Relaxed point defects in Mo2Mg4O9 (P-3c1)

Each is one defect in a periodic cell, named by the atoms that it adds and removes. Nearby atoms may have rearranged, and its site needn't be the most stable one. Unless it was free, the lattice is the bulk crystal's, which may come from another functional.

One interstitial O atom (Mg32Mo16O73, charge +4), loosely relaxed in r2SCAN+rVV10:
121
Lattice="10.3138 0 0 5.1569 8.932 0 0 0 13.5069" pbc="T T T"
Mg 5.2 2.971 0.206
Mg 10.255 2.971 0.308
Mg 12.928 7.484 0.279
Mg 7.533 7.356 0.537
O 3.717 0.211 0.969
O 5.49 7.222 0.968
O 6.143 1.385 1.148
O 8.635 0.129 1.162
O 0.948 1.45 1.192
O 3.314 2.918 1.154
O 8.427 2.934 1.173
O 6.03 4.542 1.185
O 11.206 4.587 1.171
O 3.359 5.758 1.166
O 8.7 5.835 1.242
O 11.044 7.402 1.181
Mo 5.211 0.016 1.887
Mo 2.53 4.355 1.905
Mo 5.286 8.848 2.02
Mo 7.71 4.44 2.095
O 7.082 8.339 2.314
Mg 7.826 1.433 2.55
Mg 5.074 5.927 2.503
Mg 10.316 5.969 2.621
Mg 2.526 1.378 2.743
O 4.449 1.242 3.368
O 9.61 1.283 3.377
O 6.951 3.039 3.374
O 12.116 3.214 3.391
O 3.998 4.442 3.368
O 9.342 4.451 3.403
O 12.17 5.749 3.424
O 6.841 5.812 3.369
O 4.432 7.614 3.391
O 9.614 7.694 3.395
O 11.823 8.929 3.377
Mg 7.689 7.513 4.056
Mg 5.144 2.972 4.157
Mg 12.96 7.507 4.176
Mg 10.267 2.95 4.257
O 1.933 0.566 4.445
Mo 7.707 4.499 4.67
Mo 0.118 0.051 4.76
Mo 12.869 4.525 4.87
Mo 10.373 8.901 4.873
O 8.431 6.031 5.52
O 5.862 1.502 5.604
O 3.463 3.098 5.564
O 8.6 3.158 5.614
O 6.014 4.267 5.562
O 11.239 4.393 5.635
O 13.634 5.956 5.645
O 6.075 7.491 5.607
O 11.309 7.503 5.589
O 13.77 8.778 5.601
O 10.684 1.681 5.805
O 8.883 8.719 5.8
Mg 2.373 1.476 6.277
Mg 7.785 1.487 6.434
Mg 5.235 5.881 6.476
Mg 10.236 5.983 6.541
Mg 7.736 7.348 7.029
Mg 12.869 7.502 7.049
Mg 5.167 2.983 7.088
Mg 10.242 3.067 7.129
O 1.626 0.128 7.853
O 6.814 0.159 7.932
O 4.197 1.388 7.941
O 1.837 2.965 7.927
O 4.232 4.619 7.917
O 9.366 4.671 7.929
O 6.747 5.847 7.948
O 11.941 5.86 7.927
O 9.593 7.417 7.941
O 4.441 7.453 7.924
O 9.354 1.357 7.977
O 7.029 2.944 7.965
Mo 0.003 0.005 8.664
Mo 5.124 0.019 8.839
Mo 12.881 4.483 8.827
Mo 7.705 4.445 8.868
Mg 2.563 1.505 9.254
Mg 7.726 1.459 9.322
Mg 5.163 5.974 9.304
Mg 10.291 5.968 9.298
O 3.506 0.007 10.137
O 0.741 1.242 10.138
O 5.96 1.382 10.138
O 3.345 3.09 10.123
O 8.579 3.059 10.127
O 11.271 4.455 10.123
O 3.388 5.869 10.14
O 11.119 7.569 10.119
O 5.898 7.677 10.137
O 14.015 8.926 10.139
O 6.116 4.507 10.163
O 8.509 5.84 10.152
Mg 12.873 7.467 10.949
Mg 5.133 2.979 10.961
Mg 10.34 2.954 10.973
Mg 7.729 7.427 11.024
Mo 5.137 0 11.427
Mo 7.748 4.434 11.44
Mo 12.86 4.483 11.416
Mo 5.148 8.904 11.611
O 4.448 1.53 12.327
O 6.787 3.071 12.316
O 11.916 3.078 12.331
O 4.212 4.284 12.346
O 12.165 5.98 12.337
O 14.517 7.537 12.293
O 9.377 7.568 12.316
O 11.991 8.791 12.335
O 9.603 1.464 12.356
O 9.408 4.288 12.357
O 7.058 5.973 12.363
O 6.771 8.777 12.421
Mg 5.2 5.822 13.137
Mg 2.572 1.524 13.208
Mg 10.237 5.958 13.189
Mg 7.732 1.47 13.256

One interstitial O atom (Mg32Mo16O73, charge -2), loosely relaxed in r2SCAN+rVV10:
121
Lattice="10.3138 0 0 5.1569 8.932 0 0 0 13.5069" pbc="T T T"
Mg 5.214 2.917 0.35
Mg 10.351 2.999 0.301
Mg 7.722 7.421 0.308
Mg 12.937 7.435 0.294
O 6.261 1.249 0.925
O 8.701 0.115 1.118
O 8.489 2.964 1.133
O 11.263 4.619 1.147
O 3.565 5.827 1.138
O 8.731 5.84 1.146
O 5.853 7.408 1.134
O 11.112 7.377 1.105
O 3.47 0.138 1.189
O 0.991 1.402 1.221
O 3.303 2.946 1.192
O 6.091 4.587 1.193
Mo 5.168 0.014 1.971
Mo 0.034 0.036 2.081
Mo 2.611 4.463 2.097
Mo 7.769 4.471 2.088
Mg 7.705 1.453 2.432
Mg 5.175 6.006 2.5
Mg 10.362 5.985 2.48
Mg 2.685 1.491 2.652
O 4.934 1.673 2.895
O 9.382 4.482 3.347
O 12.136 5.882 3.348
O 9.545 7.559 3.323
O 6.764 8.785 3.33
O 11.855 8.919 3.326
O 9.467 1.382 3.353
O 7.056 3.057 3.369
O 12.059 3.109 3.372
O 4.215 4.538 3.381
O 6.958 5.878 3.374
O 14.629 7.582 3.36
Mg 5.196 3.034 4.24
Mg 10.296 2.977 4.228
Mg 7.801 7.41 4.324
Mg 12.826 7.511 4.257
Mo 4.977 0.189 4.533
O 3.404 1.206 4.477
Mo 5.178 8.919 4.643
Mo 7.747 4.452 4.651
Mo 12.879 4.508 4.681
O 11.039 1.498 5.526
O 5.876 1.615 5.584
O 8.726 3.077 5.59
O 3.572 3.311 5.638
O 6.094 4.356 5.552
O 11.206 4.394 5.585
O 8.503 5.848 5.594
O 13.56 6.061 5.602
O 6.079 7.523 5.587
O 11.277 7.699 5.553
O 13.834 8.813 5.597
O 8.759 8.358 5.836
Mg 2.678 1.252 6.32
Mg 7.709 1.496 6.385
Mg 5.111 5.935 6.441
Mg 10.33 6.16 6.358
Mg 5.163 2.951 7.034
Mg 10.34 3.01 6.996
Mg 12.867 7.5 6.972
Mg 7.711 7.374 7.133
O 1.653 0.148 7.891
O 6.826 0.16 7.942
O 4.193 1.345 7.883
O 9.388 1.399 7.918
O 1.872 2.993 7.924
O 7.017 2.959 7.928
O 4.259 4.614 7.919
O 6.76 5.799 7.915
O 11.957 5.873 7.942
O 9.401 4.584 7.983
O 4.434 7.435 7.95
O 9.599 7.383 8.035
Mo 10.306 0.009 8.819
Mo 12.897 4.488 8.82
Mo 10.32 8.908 8.839
Mo 7.76 4.442 8.851
Mg 2.597 1.503 9.198
Mg 7.723 1.496 9.231
Mg 10.32 5.936 9.275
Mg 5.194 5.954 9.252
O 3.563 0.043 10.136
O 8.707 0.043 10.126
O 0.834 1.38 10.118
O 5.937 1.424 10.111
O 8.539 3.035 10.149
O 3.404 3.083 10.112
O 11.282 4.447 10.128
O 6.151 4.478 10.146
O 3.436 5.859 10.129
O 8.519 5.891 10.134
O 11.137 7.508 10.136
O 6.021 7.555 10.11
Mg 5.164 2.987 11.026
Mg 10.338 2.956 10.999
Mg 12.921 7.439 10.961
Mg 7.763 7.473 11.026
Mo 5.197 0.004 11.411
Mo 2.594 4.464 11.405
Mo 7.77 4.474 11.424
Mo 5.182 8.916 11.404
O 12.028 8.794 12.24
O 4.458 1.508 12.347
O 9.664 1.521 12.333
O 6.804 3.118 12.332
O 11.963 3.085 12.335
O 4.252 4.305 12.341
O 9.439 4.352 12.306
O 12.209 5.977 12.295
O 14.549 7.544 12.285
O 9.371 7.58 12.339
O 6.842 8.806 12.349
O 7.037 5.984 12.351
Mg 2.599 1.501 13.247
Mg 7.801 1.485 13.164
Mg 5.171 5.926 13.23
Mg 10.352 5.981 13.23

One interstitial O atom (Mg32Mo16O73, charge +1, atomic moments summing to 0.9 μB), loosely relaxed in r2SCAN+rVV10:
121
Lattice="10.3138 0 0 5.1569 8.932 0 0 0 13.5069" pbc="T T T"
Mg 5.155 2.979 0.296
Mg 10.293 3.036 0.278
Mg 7.79 7.425 0.253
Mg 12.84 7.395 0.271
O 3.458 0.161 1.179
O 6.079 1.376 1.183
O 8.437 2.917 1.186
O 3.309 2.976 1.188
O 6.074 4.576 1.184
O 11.251 4.635 1.181
O 3.552 5.845 1.186
O 8.693 5.802 1.176
O 10.982 7.428 1.18
O 8.466 0.043 1.319
O 6.013 7.279 1.293
O 0.971 1.612 1.376
Mo 0.008 0.001 1.79
Mo 5.136 0.007 2.093
Mo 7.732 4.447 2.088
Mo 2.588 4.474 2.1
Mg 10.307 5.954 2.518
Mg 2.553 1.483 2.571
Mg 7.753 1.465 2.56
Mg 5.162 5.984 2.562
O 6.732 0.027 3.419
O 9.575 1.255 3.398
O 4.328 1.391 3.399
O 1.821 3.086 3.435
O 6.943 3.053 3.4
O 9.361 4.434 3.373
O 4.199 4.491 3.401
O 6.92 5.816 3.422
O 12.097 5.896 3.375
O 9.462 7.538 3.37
O 14.743 7.687 3.372
O 6.596 8.927 3.366
Mg 10.329 2.937 4.199
Mg 7.687 7.452 4.2
Mg 12.918 7.477 4.198
Mg 5.155 2.978 4.26
Mo 7.759 4.45 4.672
Mo 12.894 4.498 4.668
Mo 10.287 8.918 4.666
Mo 10.304 0.003 4.802
O 5.819 1.5 5.604
O 11.057 1.485 5.611
O 3.549 3.141 5.609
O 8.721 3.051 5.573
O 6.1 4.292 5.608
O 11.231 4.326 5.574
O 8.439 5.982 5.571
O 13.627 6.03 5.572
O 6.066 7.562 5.615
O 11.262 7.56 5.568
O 8.594 8.786 5.572
O 13.805 8.824 5.614
Mg 10.309 5.952 6.447
Mg 2.644 1.528 6.474
Mg 7.668 1.524 6.472
Mg 5.157 5.882 6.477
Mg 10.315 3.05 7.024
Mg 7.803 7.408 7.03
Mg 12.828 7.405 7.027
Mg 5.159 2.978 7.054
O 1.661 0.102 7.895
O 6.879 0.146 7.927
O 4.208 1.37 7.931
O 9.406 1.367 7.888
O 1.847 2.903 7.933
O 7.031 2.949 7.927
O 4.241 4.605 7.933
O 9.372 4.639 7.891
O 11.928 5.791 7.9
O 6.751 5.882 7.929
O 4.415 7.441 7.89
O 9.656 7.428 7.893
Mo 5.159 8.924 8.702
Mo 5.186 0.012 8.835
Mo 2.577 4.434 8.838
Mo 7.712 4.479 8.827
Mg 10.317 5.952 9.241
Mg 2.55 1.452 9.305
Mg 7.782 1.477 9.306
Mg 5.141 5.989 9.299
O 0.724 1.247 10.13
O 6.005 1.393 10.129
O 3.366 3.034 10.133
O 8.551 3.118 10.071
O 11.272 4.44 10.105
O 6.105 4.491 10.124
O 13.66 5.842 10.088
O 8.53 5.873 10.099
O 11.152 7.539 10.099
O 5.88 7.669 10.115
O 8.74 8.896 10.068
O 14.029 8.927 10.129
Mg 10.301 2.95 10.942
Mg 12.924 7.45 10.944
Mg 7.716 7.458 10.925
Mg 5.158 2.974 10.983
Mo 7.733 4.481 11.409
Mo 12.877 4.454 11.411
Mo 10.329 8.919 11.402
Mo 10.316 0.013 11.715
O 7.039 8.882 12.144
O 9.409 1.642 12.172
O 14.485 7.376 12.2
O 4.488 1.499 12.319
O 6.77 3.129 12.322
O 11.906 3.075 12.321
O 4.216 4.297 12.327
O 9.39 4.349 12.32
O 7.024 6.01 12.308
O 12.159 5.953 12.318
O 9.393 7.546 12.31
O 11.998 8.766 12.322
Mg 2.631 1.531 13.229
Mg 7.666 1.503 13.233
Mg 5.17 5.899 13.234
Mg 10.309 5.949 13.206
O 0.064 0.062 13.503

Mg in place of one Mo atom (Mg33Mo15O72, charge -2), loosely relaxed in r2SCAN+rVV10:
120
Lattice="10.3138 0 0 5.1569 8.932 0 0 0 13.5069" pbc="T T T"
Mg 5.154 2.983 0.325
Mg 10.294 2.968 0.322
Mg 12.91 7.434 0.319
Mg 7.74 7.464 0.32
O 8.661 0.146 1.112
O 3.498 0.17 1.142
O 0.947 1.357 1.11
O 3.55 5.821 1.15
O 5.86 7.431 1.109
O 6.098 1.375 1.162
O 8.419 2.946 1.15
O 3.289 2.962 1.161
O 6.075 4.604 1.162
O 11.212 4.614 1.206
O 8.7 5.847 1.211
O 11.026 7.406 1.212
Mo 7.742 4.477 2.106
Mo 12.879 4.471 2.103
Mo 5.155 8.929 2.114
Mo 10.318 8.921 2.102
Mg 2.563 1.466 2.496
Mg 7.762 1.489 2.497
Mg 5.143 5.979 2.497
Mg 10.311 5.955 2.588
O 1.501 0.001 3.281
O 9.563 1.303 3.28
O 4.404 7.63 3.279
O 6.757 0.044 3.368
O 4.347 1.383 3.364
O 1.814 3.062 3.366
O 6.938 3.074 3.366
O 9.389 4.356 3.362
O 4.182 4.469 3.364
O 6.898 5.832 3.367
O 12.154 5.95 3.363
O 9.39 7.559 3.36
Mg 10.351 2.824 4.273
Mg 5.156 2.976 4.252
Mg 7.583 7.491 4.273
Mg 13.008 7.552 4.271
Mo 7.783 4.466 4.672
Mo 12.871 4.509 4.672
Mo 10.29 8.89 4.672
Mg 5.156 8.931 5.096
O 11.234 4.418 5.531
O 8.527 5.926 5.527
O 11.182 7.516 5.525
O 5.806 1.5 5.604
O 8.657 3.059 5.589
O 3.549 3.151 5.606
O 6.112 4.28 5.606
O 13.649 5.969 5.585
O 8.635 8.836 5.59
O 11.078 1.688 5.697
O 6.238 7.426 5.697
O 13.625 8.75 5.696
Mg 7.714 1.436 6.41
Mg 2.543 1.529 6.408
Mg 5.211 5.965 6.411
Mg 10.315 5.953 6.503
Mg 10.309 2.916 7.032
Mg 5.155 2.98 7.024
Mg 7.687 7.476 7.032
Mg 12.949 7.472 7.035
O 9.417 4.585 7.924
O 11.95 5.864 7.925
O 9.58 7.418 7.925
O 6.784 0.113 7.98
O 1.659 0.157 7.989
O 4.19 1.382 7.958
O 9.348 1.355 7.987
O 7.025 2.937 7.955
O 1.861 2.999 7.986
O 4.255 4.618 7.952
O 6.825 5.821 7.981
O 4.468 7.417 7.985
Mo 7.741 4.447 8.849
Mo 0.002 0 8.872
Mo 5.137 0.006 8.857
Mo 2.59 4.479 8.856
Mg 2.571 1.493 9.276
Mg 7.738 1.478 9.273
Mg 5.165 5.958 9.273
Mg 10.313 5.958 9.256
O 0.813 1.41 10.17
O 5.969 1.399 10.153
O 3.394 3.068 10.15
O 8.562 3.065 10.152
O 6.124 4.468 10.152
O 11.287 4.501 10.157
O 8.561 5.837 10.157
O 13.694 5.882 10.153
O 5.966 7.523 10.17
O 11.093 7.531 10.155
O 8.683 8.914 10.152
O 13.848 8.931 10.168
Mg 5.161 2.979 11.016
Mg 10.326 2.991 11.028
Mg 7.739 7.424 11.029
Mg 12.877 7.448 11.031
Mo 0.002 0.002 11.442
Mo 5.146 0.006 11.432
Mo 2.59 4.471 11.432
Mo 7.738 4.454 11.439
O 4.433 1.517 12.327
O 9.598 1.519 12.341
O 6.784 3.081 12.331
O 11.938 3.112 12.348
O 4.255 4.333 12.334
O 14.514 7.556 12.344
O 6.831 8.79 12.342
O 9.406 4.326 12.366
O 7.043 5.974 12.353
O 12.182 5.98 12.364
O 9.364 7.554 12.363
O 11.964 8.776 12.356
Mg 2.569 1.495 13.24
Mg 7.732 1.476 13.239
Mg 5.169 5.96 13.237
Mg 10.317 5.953 13.252

Mg in place of one O atom (Mg33Mo16O71, charge +2, atomic moments summing to 1.8 μB), loosely relaxed in r2SCAN+rVV10:
120
Lattice="10.3138 0 0 5.1569 8.932 0 0 0 13.5069" pbc="T T T"
Mg 10.314 3.038 0.244
Mg 5.153 3.014 0.292
Mg 12.825 7.432 0.28
O 3.281 2.986 1.137
O 8.611 5.978 1.143
O 3.316 0.038 1.2
O 8.538 0.148 1.204
O 0.955 1.368 1.183
O 6.081 1.434 1.222
O 8.475 2.968 1.213
O 11.205 4.641 1.175
O 6.066 4.692 1.206
O 3.559 5.892 1.191
O 10.965 7.435 1.19
O 6.057 7.511 1.235
Mo 10.236 0.056 1.941
Mo 5.192 0.032 2.142
Mo 7.705 4.417 2.105
Mo 12.881 4.517 2.072
Mg 7.78 7.399 2.251
Mg 2.611 1.587 2.414
Mg 7.709 1.496 2.533
Mg 10.301 5.988 2.509
Mg 5.151 5.98 2.569
O 9.511 1.343 3.322
O 12.084 3.09 3.328
O 14.696 7.647 3.315
O 6.786 0.026 3.41
O 4.234 1.32 3.428
O 6.879 3.052 3.376
O 4.183 4.461 3.363
O 9.302 4.533 3.379
O 12.074 5.887 3.365
O 7.005 6.007 3.419
O 9.315 7.565 3.431
Mg 5.096 2.947 4.231
Mg 10.313 2.98 4.174
Mg 12.923 7.453 4.217
Mo 7.712 4.409 4.702
Mo 12.881 4.477 4.665
Mg 7.79 7.326 4.724
Mo 10.324 8.913 4.711
Mo 0.035 0.013 4.76
O 0.885 1.48 5.455
O 8.708 3.039 5.509
O 6.055 4.364 5.549
O 11.214 7.502 5.542
O 5.835 1.517 5.558
O 3.536 3.121 5.579
O 11.22 4.286 5.564
O 13.608 5.971 5.556
O 13.769 8.72 5.553
O 8.453 5.841 5.746
O 6.12 7.569 5.735
O 8.669 8.769 5.726
Mg 7.74 1.448 6.445
Mg 2.653 1.502 6.498
Mg 10.326 5.904 6.505
Mg 5.141 5.967 6.508
Mg 12.883 7.427 7.048
Mg 5.168 2.996 7.067
Mg 10.341 2.983 7.062
Mg 7.742 7.457 7.28
O 6.825 0.147 7.878
O 4.229 1.401 7.939
O 9.369 1.366 7.858
O 1.885 2.957 7.92
O 7.053 2.953 7.87
O 4.245 4.62 7.929
O 11.941 5.823 7.917
O 1.655 0.18 7.962
O 9.424 4.562 7.954
O 6.768 5.822 7.97
O 4.415 7.426 7.951
O 9.637 7.409 7.96
Mo 5.17 0.017 8.833
Mo 7.753 4.455 8.836
Mo 15.453 8.93 8.833
Mo 2.585 4.466 8.855
Mg 7.739 1.497 9.212
Mg 2.557 1.518 9.277
Mg 5.151 5.933 9.287
Mg 10.349 5.965 9.278
O 3.554 0.032 10.095
O 8.696 0.041 10.137
O 5.992 1.398 10.127
O 11.069 1.426 10.118
O 3.381 3.075 10.145
O 8.509 3.057 10.144
O 6.127 4.42 10.118
O 11.286 4.469 10.139
O 8.561 5.858 10.104
O 13.694 5.871 10.144
O 5.94 7.539 10.11
O 11.171 7.569 10.113
Mg 7.738 7.457 10.84
Mg 5.158 2.968 11.013
Mg 10.293 2.995 11.006
Mg 12.911 7.461 11.017
Mo 5.177 0.009 11.385
Mo 10.306 0.024 11.395
Mo 7.723 4.481 11.396
Mo 12.888 4.478 11.424
O 9.38 7.536 12.23
O 6.847 8.846 12.248
O 4.473 1.503 12.337
O 11.923 3.107 12.345
O 4.235 4.325 12.343
O 9.375 4.341 12.339
O 6.971 6.014 12.252
O 12.179 5.99 12.35
O 9.604 1.524 12.373
O 6.769 3.135 12.37
O 14.532 7.594 12.366
O 11.977 8.794 12.356
Mg 2.617 1.513 13.16
Mg 7.704 1.515 13.178
Mg 5.133 5.945 13.197
Mg 10.291 5.971 13.215
Mg 7.766 7.479 13.387

Mg in place of one O atom (Mg33Mo16O71, charge +4), loosely relaxed in r2SCAN+rVV10:
120
Lattice="10.3138 0 0 5.1569 8.932 0 0 0 13.5069" pbc="T T T"
Mg 5.181 2.999 0.307
Mg 10.27 3.007 0.285
Mg 12.856 7.478 0.314
O 3.289 2.976 1.144
O 8.588 5.973 1.15
O 6.009 7.449 1.147
O 3.359 0.03 1.188
O 8.572 0.124 1.195
O 6.044 1.403 1.223
O 8.453 2.967 1.221
O 11.196 4.627 1.168
O 6.056 4.668 1.211
O 3.53 5.879 1.179
O 10.958 7.426 1.213
O 0.978 1.377 1.262
Mo 5.185 0.019 2.121
Mo 10.272 0.091 2.066
Mo 7.691 4.412 2.108
Mo 12.877 4.509 2.079
Mg 7.702 7.42 2.238
Mg 7.705 1.473 2.519
Mg 2.607 1.583 2.471
Mg 10.291 5.975 2.528
Mg 5.139 5.984 2.552
O 12.075 3.102 3.348
O 14.717 7.631 3.348
O 4.26 1.314 3.414
O 9.438 1.386 3.393
O 6.869 3.049 3.37
O 4.172 4.468 3.364
O 9.279 4.547 3.384
O 12.072 5.879 3.37
O 6.986 5.987 3.419
O 9.304 7.569 3.402
O 11.919 8.906 3.372
Mg 5.09 2.952 4.223
Mg 10.293 3.013 4.172
Mg 12.937 7.443 4.208
Mo 0.048 0.043 4.736
Mo 7.687 4.418 4.696
Mo 12.881 4.479 4.67
Mg 7.777 7.345 4.691
Mo 10.332 8.903 4.7
O 0.868 1.502 5.461
O 5.844 1.506 5.546
O 8.694 3.068 5.52
O 11.231 7.504 5.544
O 13.789 8.756 5.522
O 3.523 3.107 5.585
O 11.218 4.307 5.581
O 6.032 4.358 5.562
O 13.607 5.975 5.575
O 8.409 5.865 5.747
O 6.103 7.611 5.701
O 8.69 8.744 5.723
Mg 7.743 1.464 6.429
Mg 2.671 1.459 6.471
Mg 10.274 5.922 6.472
Mg 5.16 5.995 6.478
Mg 5.217 2.946 7.023
Mg 10.256 2.987 7.012
Mg 12.912 7.496 7.005
Mg 7.763 7.462 7.277
O 9.372 1.357 7.85
O 6.823 0.165 7.866
O 1.867 2.993 7.882
O 7.073 2.962 7.865
O 4.229 4.588 7.899
O 11.985 5.826 7.888
O 1.674 0.195 7.959
O 4.222 1.426 7.958
O 9.451 4.58 7.964
O 6.758 5.84 7.988
O 4.413 7.405 7.959
O 9.657 7.396 7.973
Mo 2.585 4.461 8.656
Mo 5.176 0.011 8.823
Mo 10.313 0.003 8.825
Mo 7.745 4.473 8.826
Mg 7.747 1.506 9.207
Mg 2.578 1.53 9.317
Mg 5.131 5.937 9.331
Mg 10.364 5.944 9.316
O 3.568 0.042 10.102
O 8.719 0.053 10.123
O 5.993 1.377 10.125
O 11.078 1.452 10.104
O 8.514 3.083 10.132
O 3.307 3.22 10.142
O 6.105 4.399 10.108
O 11.458 4.471 10.142
O 13.618 5.73 10.149
O 8.594 5.826 10.119
O 5.943 7.54 10.107
O 11.192 7.556 10.11
Mg 7.753 7.446 10.816
Mg 5.143 2.945 10.971
Mg 10.295 3.021 10.969
Mg 12.94 7.463 10.967
Mo 10.324 0.033 11.396
Mo 7.707 4.464 11.405
Mo 10.343 8.924 11.395
Mo 12.895 4.486 11.634
O 6.978 5.999 12.222
O 9.375 7.532 12.237
O 6.86 8.855 12.236
O 4.468 1.522 12.318
O 9.394 4.314 12.338
O 14.522 7.583 12.31
O 9.646 1.537 12.37
O 6.764 3.108 12.366
O 11.98 3.114 12.385
O 4.227 4.372 12.382
O 12.159 5.955 12.395
O 11.981 8.765 12.356
Mg 2.658 1.444 13.229
Mg 7.742 1.481 13.158
Mg 5.187 6.046 13.269
Mg 10.208 5.955 13.262
Mg 7.735 7.463 13.384

Mg in place of one O atom (Mg33Mo16O71, charge +3, atomic moments summing to 0.9 μB), loosely relaxed in r2SCAN+rVV10:
120
Lattice="10.3138 0 0 5.1569 8.932 0 0 0 13.5069" pbc="T T T"
Mg 10.324 3.036 0.235
Mg 5.145 3.023 0.275
Mg 12.837 7.437 0.278
O 3.28 2.991 1.136
O 8.618 5.955 1.138
O 3.338 0.034 1.207
O 8.552 0.154 1.191
O 0.957 1.37 1.16
O 6.062 1.441 1.23
O 8.493 2.964 1.223
O 11.212 4.641 1.169
O 6.068 4.685 1.228
O 3.556 5.893 1.2
O 10.964 7.444 1.209
O 6.064 7.493 1.249
Mo 10.254 0.06 1.955
Mo 5.203 0.045 2.124
Mo 7.7 4.402 2.101
Mo 12.885 4.519 2.077
Mg 7.796 7.381 2.238
Mg 2.602 1.595 2.405
Mg 7.737 1.483 2.536
Mg 10.302 5.968 2.503
Mg 5.146 5.989 2.583
O 12.078 3.085 3.342
O 6.779 0.015 3.397
O 4.226 1.311 3.422
O 9.533 1.312 3.376
O 6.895 3.032 3.381
O 4.187 4.467 3.368
O 9.285 4.533 3.382
O 12.059 5.876 3.372
O 7.017 6.01 3.427
O 9.334 7.568 3.418
O 14.68 7.647 3.361
Mg 5.094 2.948 4.22
Mg 10.307 2.997 4.181
Mg 12.895 7.438 4.211
Mo 7.702 4.405 4.706
Mo 12.883 4.475 4.663
Mg 7.861 7.298 4.715
Mo 10.331 8.929 4.714
Mo 10.298 0.003 4.813
O 11.122 1.467 5.503
O 8.701 3.044 5.517
O 6.046 4.371 5.538
O 11.217 7.515 5.543
O 13.752 8.817 5.518
O 5.832 1.526 5.551
O 3.53 3.112 5.576
O 11.222 4.28 5.573
O 13.589 5.995 5.559
O 6.087 7.58 5.57
O 8.66 8.759 5.723
O 8.456 5.832 5.766
Mg 2.651 1.497 6.507
Mg 7.706 1.505 6.488
Mg 5.113 5.933 6.519
Mg 10.339 5.899 6.51
Mg 5.148 2.999 7.078
Mg 10.338 2.998 7.081
Mg 12.861 7.415 7.092
Mg 7.809 7.445 7.335
O 1.661 0.152 7.934
O 6.836 0.16 7.876
O 4.232 1.395 7.939
O 9.365 1.375 7.867
O 1.887 2.944 7.922
O 7.031 2.961 7.874
O 4.239 4.618 7.926
O 6.757 5.835 7.941
O 11.933 5.814 7.923
O 4.435 7.432 7.891
O 9.416 4.568 7.968
O 9.68 7.404 7.963
Mo 5.181 0.025 8.839
Mo 10.298 0.006 8.826
Mo 7.748 4.459 8.834
Mo 2.582 4.458 8.856
Mg 7.739 1.496 9.225
Mg 2.568 1.51 9.271
Mg 5.146 5.938 9.274
Mg 10.35 5.97 9.295
O 3.559 0.023 10.093
O 8.702 0.02 10.122
O 5.997 1.395 10.136
O 11.08 1.421 10.101
O 3.382 3.075 10.145
O 8.501 3.059 10.142
O 6.133 4.432 10.114
O 11.288 4.471 10.14
O 8.544 5.869 10.096
O 13.69 5.867 10.138
O 5.931 7.544 10.095
O 11.177 7.58 10.118
Mg 7.725 7.46 10.839
Mg 5.163 2.975 11.009
Mg 10.296 2.994 10.989
Mg 12.914 7.457 11.021
Mo 5.176 0.007 11.397
Mo 10.307 0.028 11.392
Mo 7.727 4.483 11.401
Mo 12.891 4.478 11.428
O 9.382 7.53 12.237
O 6.848 8.839 12.243
O 4.473 1.507 12.338
O 9.607 1.526 12.349
O 11.923 3.11 12.335
O 4.239 4.331 12.345
O 9.378 4.336 12.33
O 6.968 6.011 12.254
O 6.767 3.138 12.377
O 12.187 5.994 12.355
O 14.541 7.599 12.362
O 11.975 8.793 12.364
Mg 2.613 1.519 13.142
Mg 7.717 1.515 13.153
Mg 5.13 5.951 13.192
Mg 10.298 5.96 13.205
Mg 7.767 7.47 13.386
